Relaxed structures from a DFT study of an O vacancy near the interface of amorphous Al2O3 on amorphous In3GaZn2O8

They can include metastable forms and reference structures, such as a clean host or a free molecule. Learned potentials proposed many of the starting structures, and made any amorphous part.

A periodic cell (Al104Ga20In60O315Zn40), relaxed in HSE06:
539
Lattice="11 11 0 -11 11 0 0 0 26.1985" pbc="T T T"
O -3.456 9.46 0.245
O 7.542 9.466 0.243
O 0.34 10.045 0.204
O 0.336 21.072 0.202
In -2.752 3.521 0.389
In -2.742 14.517 0.395
In 2.585 3.751 0.647
O -5.473 7.18 0.601
O 5.546 7.174 0.615
In 2.589 14.737 0.663
Zn -4.072 11.22 0.796
Zn 6.937 11.226 0.805
Zn -7.405 11.34 0.758
Zn 3.624 11.326 0.782
O -1.749 5.163 1.016
Ga -5.257 5.298 1.038
O -1.751 16.164 1.031
Ga -5.253 16.291 1.045
In 3.478 7.456 1.099
O 1.324 7.697 1.138
In -1.612 9.08 1.078
O -5.006 14.197 1.137
O 6.006 14.189 1.134
In 3.461 18.463 1.086
O 1.311 18.715 1.132
In -1.616 20.095 1.082
O 3.874 5.217 1.414
In 0.11 6 1.412
O 3.874 16.214 1.413
In 0.102 17.013 1.418
Zn 0.059 2.415 1.605
Zn 0.063 13.403 1.62
O -1.813 2.26 1.711
O -7.731 9.675 1.737
O -1.809 13.249 1.71
O 3.278 9.659 1.751
Zn -9.667 9.717 1.947
O -7.702 13.032 1.912
O 3.312 13.024 1.925
Zn 1.34 9.703 1.951
O 1.053 3.977 2.264
O 1.062 14.954 2.281
O -1.529 7.479 2.401
O -5.139 11.12 2.424
O 5.863 11.13 2.43
O -1.547 18.489 2.401
O -2.135 10.486 2.579
O 8.856 10.501 2.58
O -10.135 11.798 2.574
O 0.873 11.781 2.574
O -4.46 5.668 2.74
Zn -2.52 5.715 2.718
Zn -2.533 16.721 2.727
In -5.638 13.118 2.763
In 5.37 13.131 2.773
O -4.472 16.659 2.756
O -7.092 7.261 3.138
O 3.922 7.252 3.157
Zn 4.133 5.157 3.419
Zn 4.121 16.169 3.418
Zn -2.121 2.699 3.546
Ga -0.666 11.076 3.502
Ga 10.329 11.089 3.499
Ga -8.647 12.537 3.476
Ga 2.355 12.528 3.48
Zn -2.123 13.695 3.542
O 0.579 6.492 3.611
In -6.739 9.435 3.568
O 0.257 9.428 3.635
In 4.258 9.428 3.59
O 0.56 17.488 3.599
O 0.244 20.436 3.625
O -3.838 12.947 3.949
O -1.553 4.485 4.024
O 7.164 12.954 3.96
O -1.565 15.481 4.023
Ga -0.79 7.723 4.11
Ga -0.808 18.724 4.109
O -4.866 8.927 4.19
O 6.135 8.927 4.2
In -3.742 10.693 4.152
In 7.256 10.695 4.162
O -6.267 14.486 4.172
O 4.739 14.507 4.179
In 0.652 4.428 4.308
Zn 2.324 7.084 4.3
O -7.476 11.337 4.283
O 3.517 11.326 4.297
In 0.645 15.421 4.309
Zn 2.306 18.09 4.274
O -0.972 1.462 4.628
In -4.559 6.896 4.566
In 6.422 6.897 4.584
O -0.965 12.462 4.619
O 2.674 5.25 4.833
O 2.66 16.259 4.828
O 1.765 2.571 4.887
O 1.771 13.566 4.887
O -2.455 7.135 4.995
O -2.469 18.128 4.995
O -8.075 8.69 5.209
O 2.939 8.682 5.239
Zn 1.185 9.478 5.389
Zn 1.169 20.481 5.377
O -2.193 10.165 5.6
O 8.803 10.161 5.613
In -4.702 13.876 5.611
In 6.306 13.878 5.622
O -4.134 4.988 5.672
O -4.157 15.986 5.681
O -0.166 8.093 5.893
O -0.174 19.088 5.882
Zn -6.676 11.502 6.037
O -4.657 11.496 5.997
Zn 4.326 11.497 6.049
O 6.346 11.489 6.004
In -2.037 4.969 6.06
In -2.052 15.968 6.053
In 3.095 3.879 6.238
O -5.837 6.921 6.232
In 3.106 14.876 6.219
O 0.111 4.858 6.284
O 5.163 6.936 6.272
O 0.099 15.843 6.281
Zn 1.142 1.589 6.527
In -1.862 12.037 6.489
In 9.136 12.035 6.501
Zn 1.152 12.585 6.524
O -6.498 13.386 6.612
O 4.506 13.383 6.604
O -2.901 2.941 6.766
In -2.123 8.399 6.827
O -2.903 13.935 6.752
In -2.134 19.393 6.843
O 1.155 10.65 6.872
O -9.856 10.652 6.862
Zn 0.366 6.573 7.071
In -7.133 8.218 7.081
In 3.884 8.248 7.131
Zn 0.355 17.562 7.056
Zn -5.15 5.462 7.293
Zn -5.155 16.462 7.313
O -0.424 2.049 7.487
O -0.415 13.015 7.495
O -1.665 6.409 7.644
O -6.673 10.251 7.575
O 4.311 10.282 7.61
O -1.675 17.396 7.633
O 2.103 2.818 7.764
O 2.111 13.82 7.753
O 1.769 18.745 7.842
O 1.768 7.758 7.875
O 7.162 8.736 7.981
O -3.833 8.75 7.952
In -4.57 10.758 8.002
In 6.439 10.75 8.012
O 4.144 4.706 8.075
O 4.157 15.704 8.053
Ga 0.911 9.465 8.224
Ga 0.897 20.447 8.199
O -2.658 11.55 8.414
O 8.356 11.558 8.431
In -7.017 13.51 8.698
In 3.994 13.518 8.689
O -0.838 9.137 8.787
In -3.241 13.771 8.85
O -0.846 20.097 8.751
O -4.198 4.84 8.916
O 5.95 12.709 8.929
In 7.763 13.78 8.863
O -4.21 15.808 8.924
O -5.064 12.697 8.953
In 0.333 2.998 9.116
In 0.343 14.001 9.104
O -6.63 7.963 9.155
O 4.364 8.013 9.22
Zn -2.392 16.58 9.247
Zn -2.375 5.59 9.26
O -1.594 3.839 9.744
O -1.587 14.83 9.704
Zn 2.217 7.526 9.831
In -4.483 8.069 9.795
O -9.211 9.614 9.809
O 1.812 9.644 9.834
In -7.083 10.035 9.778
Zn 2.203 18.493 9.806
In 6.532 8.137 9.878
In 3.948 10.088 9.856
O -7.727 11.992 9.914
In 4.742 5.244 10.032
O 3.273 12.051 9.983
In 4.761 16.221 10.021
O -4.971 10.075 10.234
O 6.057 10.167 10.189
In -1.759 11.11 10.214
In 9.242 11.113 10.236
O -0.115 1.286 10.328
Ga -0.909 8.078 10.347
O -0.135 12.306 10.342
Ga -0.897 19.046 10.319
O 1.718 3.819 10.402
O -2.544 7.197 10.415
O 1.751 14.752 10.407
O -2.543 18.181 10.408
Zn -9.456 11.433 10.645
O 0.469 17.898 10.614
O 0.462 6.941 10.653
Zn 1.517 11.438 10.666
O -6.479 14.283 10.706
O 4.582 14.267 10.681
O -3.065 12.699 10.897
Zn 5.927 12.662 10.926
O 7.947 12.707 10.924
Zn -5.088 12.787 10.956
O 3.159 17.314 11.023
O 3.145 6.344 11.057
O -5.043 6.507 11.14
O 5.946 6.511 11.143
O -1.205 9.532 11.533
O -1.195 20.507 11.503
Ga 2.888 2.895 11.58
Ga 2.959 13.804 11.554
In -1.835 3.006 11.944
In 1.32 5.384 11.876
O -7.332 9.455 11.932
In -1.816 13.981 11.899
In 1.378 16.322 11.855
O 3.691 9.542 12.013
Zn -3.198 6.478 12.199
Zn -3.184 17.401 12.163
In -6.566 7.436 12.302
In 4.436 7.487 12.307
O -8.911 12.385 12.281
O 2.069 12.353 12.306
Zn -5.438 10.261 12.37
O -0.209 4.018 12.512
O -0.285 15.127 12.464
O -5.641 12.102 12.636
O -3.205 15.507 12.562
O -3.057 4.614 12.698
O 6.193 8.549 12.737
O 5.31 12.223 12.68
O 2.818 4.208 12.845
O -4.839 8.522 12.8
Zn 5.494 10.334 12.766
O 2.912 15.137 12.81
O -0.966 1.432 13.325
Ga -1.102 8.997 13.325
O -1.002 12.413 13.295
Ga -1.079 19.956 13.29
O -2.359 7.652 13.542
O -2.329 18.583 13.489
Ga 0.857 1.468 13.609
In -8.513 9.448 13.645
Ga 0.813 12.501 13.6
In 2.447 9.496 13.68
O 0.626 19.405 13.731
O 0.601 8.435 13.776
O 0.819 5.724 14.026
O 3.373 7.572 14.019
O 0.959 16.704 13.976
O 3.389 18.525 14.021
Al -3.847 15.104 14.134
Al -0.028 4.229 14.24
Ga 5.885 12.988 14.219
O -5.529 14.596 14.177
Al -0.158 15.363 14.208
Al -3.614 4.205 14.307
Ga -5.083 12.709 14.259
O 5.61 14.842 14.269
Zn 3.73 4.327 14.442
O 7.694 13.428 14.436
Zn 3.772 15.444 14.405
O -9.612 10.972 14.542
O -3.329 13.417 14.461
In 7.145 8.578 14.589
In -3.908 8.654 14.625
O 1.358 11.031 14.59
O 6.346 10.522 14.665
O -4.552 10.659 14.74
O 0.885 13.977 14.694
O 0.99 2.894 14.765
O 9.419 9.945 14.793
O -1.59 9.969 14.847
Al 0.742 18.102 14.943
Al 0.729 7.132 14.984
In -1.881 12.1 15.216
In 9.151 12.099 15.216
O -3.728 16.529 15.244
O -1.454 4.44 15.283
O -3.712 5.644 15.413
O -7.937 9.375 15.725
O 3.048 9.408 15.744
Al -1.91 16.777 15.682
Al 3.635 7.64 15.85
O -0.832 18.264 15.812
O 4.063 5.77 15.884
O -0.816 7.29 15.895
Al -7.376 7.63 15.863
O -5.375 7.688 15.948
O 5.654 7.667 15.918
O 4.039 16.779 15.926
Al -2.035 5.987 16.02
O -5.73 12.538 16.045
O 5.237 12.574 15.951
O 1.925 6.89 16.225
O 1.899 17.878 16.233
O 3.039 3.532 16.304
Al -1.252 9.002 16.333
Al -9.171 10.528 16.251
Al 1.819 10.572 16.293
Al 6.156 11.077 16.308
O 3.009 14.54 16.253
Al -1.242 19.959 16.279
Al -5.248 5.867 16.415
Al 5.794 5.852 16.36
Al -4.788 11.084 16.429
Al 1.203 13.677 16.424
Al 1.245 2.641 16.547
O -2.945 8.509 16.632
O 8.052 8.605 16.607
O -0.625 13.106 16.639
O -0.589 2.068 16.692
Al 2.401 5.21 16.708
Al 2.376 16.204 16.728
O 7.83 11.456 16.774
O -3.095 11.402 16.877
O -8.914 12.136 16.876
O 2.007 12.201 16.92
O 0.289 20.724 16.916
O 0.693 4.343 17.033
O 0.28 9.759 16.951
Al -6.43 13.876 16.985
Al 4.536 13.885 16.96
O 0.685 15.29 17.111
O -5.238 15.192 17.2
O 5.719 15.198 17.245
Al -1.217 3.649 17.277
O -2.101 16.092 17.327
O -5.499 9.828 17.42
O 5.493 9.851 17.383
Al -4.473 8.266 17.513
Al 6.547 8.285 17.47
Al -1.208 14.551 17.471
O -2.106 5.233 17.627
O 3.849 7.771 17.849
O 8.048 13.935 17.779
O -7.153 7.754 17.878
O -2.948 13.885 17.899
O -4.327 17.415 17.915
O -4.397 6.425 17.979
Al -3.741 4.485 18.121
Al -3.694 15.484 18.059
O -8.408 10.265 18.227
O 2.583 10.307 18.216
Al 4.072 9.428 18.323
Al 7.918 12.286 18.324
Al -6.921 9.405 18.357
Al -3.064 12.246 18.419
O 2.559 5.327 18.456
O -6.799 13.076 18.492
O 4.192 13.069 18.462
O 2.561 16.315 18.48
Al 0.828 9.659 18.687
Al -8.451 12.142 18.712
Al 2.536 12.182 18.74
Al 0.83 20.635 18.658
O 1.436 2.591 18.759
Al 2.698 6.991 18.94
O 1.435 13.594 18.949
Al 2.704 17.977 18.973
O -0.784 3.533 19.121
Al 1.092 4.397 19.051
O 6.466 11.654 19.138
Al 1.113 15.388 19.108
O 1.328 8.043 19.165
O 6.798 8.548 19.23
O -4.546 11.619 19.166
O -0.809 14.511 19.238
O 1.321 19.017 19.162
O -4.194 8.555 19.268
O -0.855 9.124 19.277
O 9.32 11.925 19.345
O -0.845 20.119 19.273
O 0.052 5.797 19.436
O -1.659 11.923 19.435
O 0.025 16.769 19.449
Al -0.121 1.889 19.486
O -10.226 11.233 19.535
O 0.775 11.221 19.614
Al -0.103 12.88 19.632
Al -3.798 6.827 19.712
Al -3.786 17.82 19.666
O -3.479 15.796 19.828
O -3.531 4.776 19.876
Al -1.567 5.073 19.888
Al -0.344 7.47 19.906
Al -0.339 18.463 19.906
O -2.083 6.839 20.027
Al -5.933 12.578 19.984
Al 5.073 12.583 19.963
Al -1.565 16.069 20.007
O -2.077 17.839 20.034
O -6.483 9.393 20.148
O 4.514 9.399 20.119
Al 9.473 10.395 20.238
Al -4.636 10.018 20.301
Al 6.364 10.024 20.257
Al -1.512 10.374 20.29
O -7.66 11.904 20.409
O 3.356 11.918 20.407
O 3.423 6.813 20.535
O 3.415 17.817 20.577
O 5.924 6.419 20.849
O 1.828 4.335 20.881
O -5.085 6.428 20.892
O 7.958 10.235 21.03
O -5.079 13.878 20.966
O 5.895 13.87 20.975
O 1.808 15.372 20.953
O -3.036 10.239 21.07
O 0.436 1.938 21.233
Al -6.186 7.807 21.307
Al 4.814 7.8 21.273
Al -4.877 15.677 21.317
Al 6.123 15.669 21.325
Al -10.066 11.226 21.438
O -5.436 11.413 21.393
O 5.569 11.399 21.366
O 0.422 12.912 21.363
O -8.95 9.855 21.542
Al -7.231 10.504 21.485
Al 3.794 10.522 21.471
Al 0.944 11.197 21.509
O -1.183 4.667 21.588
Al 2.928 5.522 21.619
O 0.137 7.462 21.617
O 2.083 9.848 21.572
O 0.149 18.444 21.622
O 10.389 10.449 21.723
O -1.164 15.653 21.667
Al 2.931 16.541 21.685
O -0.597 10.408 21.771
O 6.146 8.825 21.942
O -4.851 8.837 21.97
Al 1.351 3.127 22.067
Al 1.365 14.13 22.12
O 4.349 4.607 22.199
O 4.34 15.597 22.234
Al -4.502 12.725 22.304
Al 6.498 12.707 22.299
Al 1.689 8.166 22.389
Al 1.678 19.192 22.391
Al 0.081 5.777 22.487
Al 0.111 16.782 22.548
O -7.395 8.328 22.583
O 3.612 8.262 22.58
Al 7.534 9.608 22.62
Al -3.46 9.607 22.658
O -2.844 13.317 22.709
O 8.155 13.32 22.681
O -3.837 4.875 22.833
O 1.86 6.31 22.781
O -3.831 15.879 22.829
O 1.878 17.356 22.844
Al -2.184 4.139 22.958
O 2.743 13.418 23.029
O -8.26 13.456 23.004
Al -2.192 15.12 23.004
O 0.595 4.06 23.311
O 3.977 10.932 23.285
O -7.04 10.952 23.286
O -10.005 11.458 23.412
O 0.642 15.084 23.367
O -2.054 19.924 23.445
Al -0.584 21.024 23.412
O -2.055 8.909 23.479
Al -0.574 9.988 23.458
O 7.01 11.1 23.541
O 1.009 11.399 23.47
Al -6.874 14.432 23.512
Al 4.128 14.401 23.523
O -3.98 11.108 23.572
O -1.225 5.898 23.73
O -5.433 13.411 23.685
O 5.571 13.392 23.689
O -1.206 16.919 23.769
O 0.719 8.792 23.864
Al -8.374 11.894 23.863
Al 2.644 11.856 23.895
O 0.71 19.841 23.855
O 4.975 6.43 24.106
O -6.022 6.476 24.07
Al -4.487 5.776 24.231
Al -6.896 7.935 24.21
Al 4.114 7.901 24.21
Al 8.542 12.543 24.248
Al -4.473 16.772 24.24
Al -5.611 10.825 24.333
Al 5.405 10.804 24.333
Al -2.482 12.494 24.26
Al -1.79 7.381 24.41
Al -1.79 18.411 24.402
O -1.675 3.375 24.591
O -1.187 11.32 24.576
O 9.812 11.337 24.55
O -1.662 14.374 24.616
O -3.483 7.124 24.838
O -5.649 9.124 24.81
O 5.354 9.101 24.803
O -3.48 18.132 24.831
Al 0.062 3.831 24.951
Al 0.07 14.829 24.986
Al 0.513 0.6 25.34
O 2.792 8.039 25.349
O -7.004 14.397 25.296
O 3.999 14.379 25.306
O 2.779 19.067 25.344
Al 0.526 11.585 25.363
O -8.67 11.621 25.536
O -4.428 4.637 25.585
Al 0.99 8.39 25.623
O 2.347 11.603 25.57
O 7.452 12.795 25.637
Al -5.328 13.589 25.588
Al 5.676 13.572 25.588
O -4.409 15.627 25.587
Al 0.977 19.425 25.617
O -3.556 12.793 25.65
O 0.427 2.314 25.845
O -0.774 7.765 25.79
Al -4.494 8.219 25.809
Al 6.511 8.217 25.815
O -5.828 11.771 25.823
O 5.186 11.752 25.823
O -0.781 18.8 25.786
O 0.447 13.304 25.861
O 1.013 4.92 25.963
O 1.016 15.919 25.999
